Relaxed structures from a DFT study of an SnS-type monolayer of SnTe; at -2% strain along the zigzag axis with the other axis held

They can include metastable forms, forms that only their symmetry keeps from distorting, and reference structures, such as a clean host or a free molecule. Many lattices were held, and may come from another functional.

A free-standing sheet (2 Sn and 2 Te atoms), relaxed in r2SCAN+rVV10:
4
Lattice="4.6051 0 0 0 4.4105 0 0 0 18" pbc="T T F"
Te 0.098 0 7.486
Sn 2.594 2.203 7.659
Sn 0.293 0 10.383
Te 2.401 2.206 10.555

A free-standing sheet (2 Sn and 2 Te atoms), relaxed in r2SCAN+rVV10:
4
Lattice="4.6051 0 0 0 4.4105 0 0 0 18" pbc="T T F"
Te 0.195 4.387 7.454
Sn 2.498 2.229 7.653
Sn 0.195 0.024 10.347
Te 2.498 2.181 10.546

A free-standing sheet (2 Sn and 2 Te atoms), relaxed in r2SCAN+rVV10 while held at one point of the path of reversal:
4
Lattice="4.6051 0 0 0 4.4105 0 0 0 18" pbc="T T F"
Te 0.195 0.012 7.477
Sn 2.5 2.188 7.671
Sn 0.193 4.402 10.371
Te 2.498 2.218 10.564

A free-standing sheet (2 Sn and 2 Te atoms), relaxed in r2SCAN:
4
Lattice="4.6895 0 0 0 4.4149 0 0 0 18" pbc="T T F"
Te 0.067 0 7.504
Sn 2.674 2.207 7.643
Sn 0.331 0 10.399
Te 2.413 2.208 10.537

A free-standing sheet (2 Sn and 2 Te atoms), relaxed in r2SCAN:
4
Lattice="4.6895 0 0 0 4.4149 0 0 0 18" pbc="T T F"
Te 0.199 0 7.464
Sn 2.537 2.207 7.647
Sn 0.205 0 10.353
Te 2.544 2.207 10.536

A free-standing sheet (2 Sn and 2 Te atoms), relaxed in r2SCAN:
4
Lattice="4.6895 0 0 0 4.4149 0 0 0 18" pbc="T T F"
Te 0.199 4.362 7.466
Sn 2.544 2.261 7.644
Sn 0.199 0.053 10.356
Te 2.544 2.154 10.534

A free-standing sheet (2 Sn and 2 Te atoms), relaxed in r2SCAN while held at one point of the path of reversal:
4
Lattice="4.6895 0 0 0 4.4149 0 0 0 18" pbc="T T F"
Te 0.199 4.364 7.492
Sn 2.541 2.257 7.661
Sn 0.201 0.05 10.381
Te 2.544 2.158 10.549

A free-standing sheet (2 Sn and 2 Te atoms), relaxed in PBEsol:
4
Lattice="4.4731 0 0 0 4.3837 0 0 0 18" pbc="T T F"
Te 0.19 0 7.412
Sn 2.427 2.192 7.69
Sn 0.189 0 10.31
Te 2.426 2.192 10.588

A free-standing sheet (2 Sn and 2 Te atoms), relaxed in LDA:
4
Lattice="4.4359 0 0 0 4.3473 0 0 0 18" pbc="T T F"
Te 0.188 0 7.425
Sn 2.406 2.174 7.692
Sn 0.188 0 10.308
Te 2.406 2.174 10.575
